Relaxed structures from a DFT study of interstitial Si at the 90° Shockley partial in Si (Fd-3m)

They can include metastable forms and reference structures, such as a clean host or a free molecule. Learned potentials proposed many of the starting structures, and made any amorphous part.

The defect in the dipole's cell (Si577), relaxed in r2SCAN:
577
Lattice="18.8602 -18.9094 0.0129 21.0645 18.9094 -0.0214 0 0 15.3992" pbc="T T T"
Si 19.657 -16.148 0.034
Si 21.842 -15.346 0.028
Si 15.079 -12.994 0.023
Si 21.746 -12.989 0.018
Si 17.299 -12.2 0.024
Si 23.929 -12.16 0.014
Si 10.547 -9.858 0.024
Si 17.264 -9.835 0.016
Si 23.901 -9.819 0.007
Si 19.489 -9.051 0.013
Si 19.516 -6.691 0.01
Si 8.259 -5.886 0.012
Si 15.068 -5.895 0.006
Si 21.743 -5.901 0.004
Si 28.338 -5.931 0.015
Si 28.382 -3.587 0.019
Si 34.81 -3.627 0.002
Si 8.186 -3.512 0.002
Si 15.165 -3.529 0.003
Si 21.845 -3.542 0.002
Si 3.685 -2.76 0.03
Si 17.437 -2.754 0.001
Si 17.735 -0.404 0.009
Si 36.746 -0.413 0.005
Si 7.345 2.789 0.004
Si 20.257 2.752 0
Si 13.746 2.896 0.014
Si 29.332 3.427 0.025
Si 22.509 3.544 -0.004
Si 15.954 3.609 0.002
Si 36.235 3.551 0.017
Si 29.362 5.826 0.014
Si 16.016 5.945 0.004
Si 22.616 5.902 -0.001
Si 18.224 6.721 -0.002
Si 24.862 6.674 0
Si 31.605 6.654 0.014
Si 24.892 9.042 0.001
Si 18.243 9.07 0
Si 13.849 9.83 0.018
Si 20.456 9.848 0
Si 27.128 9.823 0.01
Si 13.825 12.163 0.048
Si 20.423 12.201 0.004
Si 27.103 12.2 0.002
Si 16.019 12.949 -0.004
Si 22.633 12.991 0.001
Si 22.542 15.349 0.006
Si 18.11 16.132 0.008
Si 30.595 -2.848 0.147
Si 3.378 -0.399 0.102
Si 1.126 0.402 0.07
Si 7.634 0.426 0.076
Si 34.542 0.379 0.121
Si 34.027 2.708 0.06
Si 13.349 0.614 0.261
Si 31.125 -0.603 0.653
Si 11.138 0.616 1.256
Si 11.719 -3.424 1.807
Si 33.296 -0.614 1.77
Si 10.582 2.867 1.76
Si 18.428 -12.988 1.945
Si 25.028 -12.96 1.924
Si 13.898 -12.254 1.944
Si 20.635 -12.197 1.941
Si 13.893 -9.862 1.934
Si 20.598 -9.842 1.934
Si 27.186 -9.822 1.903
Si 16.132 -9.062 1.942
Si 29.404 -9.1 1.921
Si 9.428 -9.036 1.948
Si 22.805 -9.042 1.933
Si 29.396 -6.782 1.924
Si 16.164 -6.685 1.942
Si 22.83 -6.692 1.928
Si 9.434 -6.635 1.934
Si 18.41 -5.906 1.936
Si 25.045 -5.911 1.918
Si 11.686 -5.823 1.871
Si 25.131 -3.559 1.917
Si 18.511 -3.542 1.936
Si 33.741 -2.899 1.948
Si 27.346 -2.787 1.941
Si 14.055 -2.7 1.908
Si 20.76 -2.75 1.923
Si 21.038 -0.398 1.906
Si 27.579 -0.427 1.853
Si 23.308 0.39 1.853
Si 37.734 0.401 1.946
Si 23.616 2.739 1.91
Si 4.086 2.759 1.942
Si 16.966 2.76 1.933
Si 32.727 3.396 1.948
Si 25.91 3.487 1.903
Si 6.235 3.607 1.91
Si 19.191 3.553 1.927
Si 12.715 3.731 1.919
Si 32.718 5.808 1.933
Si 19.294 5.91 1.925
Si 25.986 5.865 1.915
Si 12.737 6.038 1.927
Si 14.951 6.741 1.93
Si 21.521 6.697 1.925
Si 8.345 6.766 1.861
Si 28.265 9.029 1.935
Si 14.954 9.068 1.939
Si 21.554 9.056 1.928
Si 23.781 9.842 1.926
Si 17.152 9.853 1.93
Si 17.115 12.196 1.934
Si 23.756 12.207 1.929
Si 19.31 12.987 1.93
Si 25.98 13.003 1.93
Si 19.213 15.337 1.932
Si 21.4 16.14 1.929
Si 16.334 -16.149 1.953
Si 18.534 -15.345 1.955
Si 31.589 -6.02 2.011
Si 4.837 -3.539 1.957
Si 7.061 -2.71 1.963
Si 14.529 -0.371 2.007
Si 4.499 0.413 2.02
Si 16.746 0.405 1.957
Si 30.374 2.65 2.015
Si 28.247 6.63 1.951
Si 21.102 18.5 1.951
Si 31.57 -3.699 2.072
Si 6.807 -0.342 2.117
Si 29.769 0.346 2.269
Si 11.236 -0.342 3.464
Si 34.244 0.338 3.718
Si 9.474 3.682 3.696
Si 26.087 -9.073 3.835
Si 12.775 -9.03 3.85
Si 26.085 -6.747 3.842
Si 12.791 -6.631 3.827
Si 28.3 -6.047 3.842
Si 28.318 -3.741 3.843
Si 21.836 -3.55 3.843
Si 24.06 -2.76 3.834
Si 10.66 -2.649 3.756
Si 24.282 -0.406 3.813
Si 36.562 -0.416 3.802
Si 26.499 0.366 3.759
Si 33.984 2.704 3.836
Si 13.687 2.784 3.826
Si 20.267 2.753 3.849
Si 22.519 3.54 3.836
Si 36.211 3.531 3.842
Si 22.627 5.903 3.844
Si 9.453 6.005 3.763
Si 24.875 6.68 3.84
Si 11.644 6.771 3.849
Si 24.91 9.056 3.846
Si 19.657 -16.148 3.879
Si 21.841 -15.344 3.876
Si 15.066 -13.012 3.863
Si 21.738 -12.993 3.865
Si 17.29 -12.214 3.866
Si 23.929 -12.196 3.858
Si 10.545 -9.866 3.867
Si 23.889 -9.854 3.854
Si 17.262 -9.849 3.861
Si 19.486 -9.061 3.858
Si 19.516 -6.701 3.854
Si 15.052 -5.869 3.865
Si 21.739 -5.906 3.85
Si 8.323 -5.807 3.87
Si 34.806 -3.609 3.898
Si 15.125 -3.492 3.869
Si 8.313 -3.392 3.86
Si 3.657 -2.77 3.873
Si 17.417 -2.741 3.864
Si 3.345 -0.409 3.885
Si 17.719 -0.391 3.918
Si 1.113 0.403 3.871
Si 13.433 0.427 3.9
Si 19.989 0.4 3.866
Si 26.977 2.696 3.865
Si 7.302 2.89 3.86
Si 15.903 3.558 3.854
Si 29.351 5.828 3.906
Si 15.993 5.91 3.856
Si 31.603 6.643 3.861
Si 18.207 6.695 3.852
Si 18.234 9.047 3.854
Si 11.638 9.089 3.853
Si 13.856 9.811 3.871
Si 20.444 9.839 3.854
Si 27.15 9.856 3.855
Si 13.839 12.13 3.899
Si 20.411 12.195 3.856
Si 27.147 12.248 3.85
Si 16.014 12.959 3.869
Si 22.62 12.982 3.853
Si 22.52 15.339 3.853
Si 18.1 16.145 3.851
Si 30.452 -2.878 3.993
Si 29.311 3.432 3.956
Si 7.716 0.601 4.13
Si 29.874 -0.625 4.438
Si 9.916 0.608 5.129
Si 27.686 -0.627 5.496
Si 10.451 2.853 5.63
Si 11.71 -3.436 5.741
Si 27.274 -2.909 5.742
Si 33.388 -0.417 5.717
Si 37.688 0.392 5.727
Si 8.358 6.744 5.712
Si 16.306 -16.155 5.79
Si 18.514 -15.358 5.798
Si 18.415 -12.999 5.794
Si 25.025 -12.947 5.796
Si 13.94 -12.206 5.786
Si 20.624 -12.21 5.791
Si 20.585 -9.854 5.786
Si 13.915 -9.831 5.773
Si 27.191 -9.834 5.755
Si 9.43 -9.054 5.798
Si 22.792 -9.064 5.777
Si 29.397 -9.072 5.786
Si 16.15 -9.048 5.783
Si 29.388 -6.752 5.79
Si 9.434 -6.651 5.792
Si 16.178 -6.681 5.778
Si 22.808 -6.717 5.776
Si 31.594 -6.012 5.825
Si 18.422 -5.905 5.779
Si 25.017 -5.95 5.766
Si 11.68 -5.834 5.766
Si 4.822 -3.556 5.787
Si 25.068 -3.614 5.761
Si 18.527 -3.546 5.776
Si 20.775 -2.751 5.773
Si 33.682 -2.779 5.793
Si 7.03 -2.712 5.776
Si 14.016 -2.694 5.818
Si 21.056 -0.4 5.784
Si 4.332 0.406 5.83
Si 16.587 0.41 5.843
Si 23.292 0.402 5.762
Si 4.087 2.77 5.788
Si 16.954 2.753 5.782
Si 23.592 2.751 5.771
Si 19.188 3.544 5.773
Si 25.864 3.523 5.768
Si 32.848 3.519 5.779
Si 6.242 3.628 5.803
Si 12.663 3.586 5.754
Si 12.705 5.931 5.76
Si 19.293 5.904 5.776
Si 25.971 5.889 5.776
Si 32.781 5.887 5.778
Si 14.917 6.7 5.783
Si 21.523 6.688 5.771
Si 28.228 6.663 5.806
Si 14.935 9.039 5.797
Si 21.554 9.048 5.774
Si 28.257 9.047 5.787
Si 17.139 9.829 5.782
Si 23.781 9.831 5.773
Si 17.11 12.173 5.785
Si 23.751 12.196 5.773
Si 19.3 12.99 5.778
Si 25.973 12.989 5.774
Si 19.207 15.347 5.779
Si 21.399 16.145 5.778
Si 21.1 18.508 5.762
Si 31.563 -3.693 5.864
Si 6.537 -0.376 5.888
Si 14.265 -0.333 5.946
Si 30.616 2.694 5.857
Si 31.177 0.38 6.051
Si 9.819 -0.374 7.313
Si 26.766 0.321 7.514
Si 10.409 -2.683 7.599
Si 24.444 -0.414 7.626
Si 34.505 0.416 7.561
Si 27.013 2.682 7.649
Si 9.468 3.676 7.588
Si 9.444 5.999 7.64
Si 19.649 -16.151 7.723
Si 21.835 -15.351 7.723
Si 15.079 -12.987 7.717
Si 21.739 -12.995 7.716
Si 17.299 -12.198 7.72
Si 23.922 -12.169 7.712
Si 10.551 -9.878 7.726
Si 17.264 -9.834 7.714
Si 23.89 -9.831 7.706
Si 12.785 -9.056 7.701
Si 19.489 -9.051 7.711
Si 26.094 -9.057 7.681
Si 12.813 -6.67 7.677
Si 19.516 -6.691 7.709
Si 26.102 -6.724 7.692
Si 28.309 -5.974 7.71
Si 8.26 -5.887 7.715
Si 15.068 -5.897 7.706
Si 21.743 -5.902 7.704
Si 28.318 -3.645 7.702
Si 34.774 -3.597 7.709
Si 8.187 -3.513 7.704
Si 15.166 -3.531 7.704
Si 21.846 -3.543 7.702
Si 3.683 -2.76 7.725
Si 17.439 -2.755 7.702
Si 24.08 -2.756 7.69
Si 17.736 -0.405 7.71
Si 36.7 -0.415 7.683
Si 1.1 0.398 7.736
Si 19.974 0.4 7.69
Si 20.258 2.75 7.702
Si 34.027 2.73 7.692
Si 7.345 2.789 7.704
Si 13.746 2.897 7.716
Si 29.315 3.427 7.723
Si 22.508 3.543 7.7
Si 15.954 3.61 7.705
Si 36.238 3.562 7.7
Si 29.361 5.822 7.715
Si 16.015 5.945 7.708
Si 22.617 5.901 7.701
Si 31.614 6.624 7.714
Si 11.647 6.742 7.68
Si 18.224 6.719 7.703
Si 24.862 6.674 7.704
Si 24.893 9.042 7.704
Si 11.642 9.064 7.686
Si 18.244 9.067 7.708
Si 13.845 9.833 7.72
Si 20.455 9.85 7.699
Si 27.129 9.824 7.716
Si 13.816 12.167 7.75
Si 20.421 12.204 7.698
Si 27.104 12.2 7.705
Si 16.003 12.97 7.699
Si 22.631 12.993 7.699
Si 22.539 15.352 7.699
Si 18.087 16.133 7.702
Si 30.513 -2.931 7.8
Si 3.361 -0.4 7.786
Si 7.636 0.427 7.776
Si 13.35 0.615 7.962
Si 30.958 -0.681 8.138
Si 11.138 0.618 8.957
Si 33.101 -0.582 9.091
Si 11.72 -3.427 9.508
Si 10.582 2.869 9.461
Si 16.337 -16.139 9.636
Si 18.429 -12.986 9.643
Si 25.026 -12.961 9.624
Si 13.906 -12.257 9.645
Si 20.635 -12.198 9.639
Si 13.895 -9.864 9.633
Si 20.597 -9.842 9.634
Si 27.185 -9.821 9.604
Si 16.134 -9.063 9.642
Si 29.403 -9.095 9.622
Si 9.432 -9.048 9.648
Si 22.804 -9.046 9.633
Si 29.392 -6.777 9.625
Si 16.165 -6.686 9.642
Si 22.827 -6.696 9.629
Si 9.436 -6.642 9.634
Si 18.412 -5.907 9.636
Si 25.04 -5.919 9.619
Si 11.686 -5.826 9.572
Si 25.124 -3.568 9.619
Si 18.515 -3.543 9.637
Si 20.765 -2.751 9.625
Si 27.339 -2.808 9.639
Si 33.684 -2.802 9.629
Si 14.056 -2.701 9.608
Si 27.59 -0.456 9.557
Si 21.044 -0.4 9.608
Si 23.318 0.387 9.555
Si 37.736 0.415 9.602
Si 23.62 2.736 9.611
Si 4.08 2.759 9.639
Si 16.966 2.758 9.634
Si 32.74 3.324 9.624
Si 25.915 3.481 9.605
Si 6.231 3.607 9.608
Si 19.192 3.551 9.629
Si 12.714 3.733 9.62
Si 32.739 5.775 9.639
Si 19.295 5.907 9.627
Si 25.99 5.859 9.616
Si 12.736 6.041 9.628
Si 14.95 6.747 9.632
Si 21.521 6.698 9.625
Si 8.344 6.766 9.561
Si 28.268 9.021 9.638
Si 14.951 9.076 9.642
Si 21.554 9.058 9.626
Si 23.78 9.844 9.626
Si 17.147 9.866 9.631
Si 17.106 12.214 9.633
Si 23.755 12.21 9.627
Si 19.308 12.988 9.623
Si 25.979 13.006 9.63
Si 19.217 15.336 9.616
Si 21.401 16.144 9.622
Si 21.101 18.505 9.629
Si 18.538 -15.342 9.65
Si 31.58 -5.996 9.708
Si 4.835 -3.537 9.654
Si 7.059 -2.708 9.661
Si 14.529 -0.373 9.708
Si 4.486 0.413 9.709
Si 16.745 0.403 9.657
Si 30.382 2.616 9.689
Si 28.253 6.619 9.656
Si 31.537 -3.669 9.758
Si 6.798 -0.34 9.812
Si 29.802 0.3 9.954
Si 32.541 0.749 10.905
Si 11.235 -0.342 11.163
Si 9.472 3.685 11.396
Si 26.089 -9.071 11.536
Si 12.777 -9.035 11.55
Si 26.088 -6.744 11.545
Si 12.791 -6.635 11.527
Si 28.303 -6.041 11.548
Si 21.842 -3.55 11.547
Si 24.068 -2.762 11.54
Si 10.659 -2.649 11.455
Si 24.294 -0.409 11.516
Si 36.757 -0.44 11.535
Si 26.516 0.354 11.46
Si 13.687 2.784 11.525
Si 20.27 2.75 11.549
Si 22.522 3.539 11.537
Si 36.258 3.549 11.538
Si 22.628 5.903 11.543
Si 9.454 6.01 11.463
Si 18.206 6.697 11.549
Si 24.876 6.679 11.538
Si 11.646 6.779 11.549
Si 18.233 9.05 11.549
Si 24.91 9.056 11.544
Si 27.147 12.248 11.549
Si 22.62 12.985 11.55
Si 22.521 15.342 11.549
Si 19.653 -16.146 11.58
Si 21.838 -15.343 11.576
Si 15.083 -12.998 11.564
Si 21.738 -12.992 11.566
Si 17.304 -12.206 11.57
Si 23.929 -12.195 11.558
Si 10.55 -9.882 11.566
Si 23.89 -9.852 11.554
Si 17.268 -9.843 11.563
Si 19.491 -9.057 11.559
Si 19.519 -6.698 11.556
Si 15.052 -5.871 11.564
Si 21.742 -5.904 11.553
Si 8.322 -5.807 11.567
Si 28.32 -3.734 11.553
Si 15.125 -3.493 11.569
Si 34.794 -3.532 11.572
Si 8.311 -3.391 11.557
Si 3.657 -2.767 11.571
Si 17.417 -2.742 11.563
Si 3.341 -0.406 11.578
Si 17.719 -0.392 11.617
Si 1.108 0.404 11.563
Si 13.431 0.427 11.599
Si 19.99 0.398 11.564
Si 26.991 2.682 11.561
Si 34.02 2.734 11.635
Si 7.3 2.893 11.559
Si 15.902 3.558 11.553
Si 29.365 5.799 11.605
Si 15.992 5.911 11.555
Si 31.616 6.619 11.563
Si 11.641 9.1 11.554
Si 13.856 9.835 11.571
Si 20.444 9.841 11.551
Si 27.15 9.855 11.553
Si 13.837 12.162 11.598
Si 20.412 12.196 11.551
Si 16.005 13.014 11.555
Si 18.129 16.119 11.553
Si 30.453 -2.867 11.709
Si 29.337 3.392 11.652
Si 7.709 0.603 11.827
Si 34.61 0.441 11.856
Si 29.92 -0.61 12.198
Si 9.912 0.608 12.826
Si 27.698 -0.621 13.213
Si 10.449 2.852 13.328
Si 11.709 -3.436 13.44
Si 8.361 6.751 13.413
Si 16.318 -16.154 13.502
Si 18.523 -15.353 13.508
Si 18.423 -12.995 13.499
Si 25.028 -12.943 13.497
Si 13.949 -12.205 13.491
Si 20.63 -12.206 13.493
Si 20.59 -9.851 13.487
Si 13.918 -9.83 13.474
Si 27.198 -9.825 13.456
Si 9.43 -9.053 13.49
Si 22.796 -9.059 13.479
Si 29.403 -9.058 13.489
Si 16.152 -9.046 13.485
Si 9.433 -6.65 13.487
Si 16.179 -6.68 13.479
Si 22.814 -6.713 13.478
Si 29.401 -6.734 13.495
Si 31.605 -5.979 13.535
Si 18.422 -5.904 13.48
Si 25.024 -5.944 13.47
Si 11.68 -5.834 13.465
Si 4.82 -3.554 13.486
Si 25.083 -3.61 13.469
Si 18.527 -3.546 13.476
Si 27.293 -2.898 13.459
Si 20.775 -2.75 13.473
Si 33.717 -2.756 13.512
Si 7.029 -2.71 13.474
Si 14.015 -2.695 13.517
Si 21.055 -0.4 13.481
Si 4.325 0.407 13.531
Si 16.587 0.41 13.541
Si 23.292 0.402 13.458
Si 37.778 0.405 13.472
Si 4.085 2.772 13.489
Si 16.954 2.752 13.48
Si 23.599 2.751 13.47
Si 19.188 3.544 13.471
Si 25.876 3.52 13.464
Si 32.853 3.529 13.541
Si 6.242 3.63 13.503
Si 12.661 3.587 13.452
Si 12.706 5.932 13.458
Si 19.293 5.904 13.472
Si 25.974 5.887 13.471
Si 32.788 5.895 13.5
Si 14.916 6.703 13.479
Si 21.523 6.689 13.469
Si 28.232 6.652 13.498
Si 14.935 9.044 13.491
Si 21.554 9.05 13.472
Si 28.259 9.04 13.482
Si 17.138 9.839 13.47
Si 23.781 9.832 13.471
Si 17.109 12.187 13.465
Si 23.751 12.197 13.471
Si 19.308 12.983 13.48
Si 25.972 12.991 13.472
Si 19.225 15.335 13.487
Si 21.412 16.145 13.482
Si 21.159 18.513 13.494
Si 31.586 -3.651 13.585
Si 6.533 -0.375 13.586
Si 14.265 -0.333 13.645
Si 30.643 2.668 13.568
Si 33.49 -0.389 13.651
Si 31.263 0.372 13.853
Si 9.817 -0.374 15.011
Si 26.753 0.33 15.212
Si 10.408 -2.683 15.298
Si 24.436 -0.41 15.324
Si 9.468 3.676 15.287
Si 9.445 5.999 15.339
Si 12.785 -9.053 15.4
Si 26.108 -9.037 15.382
Si 12.813 -6.667 15.376
Si 26.126 -6.698 15.394
Si 24.079 -2.753 15.39
Si 19.972 0.401 15.387
Si 27.021 2.689 15.353
Si 11.648 6.741 15.378
Si 11.644 9.064 15.384
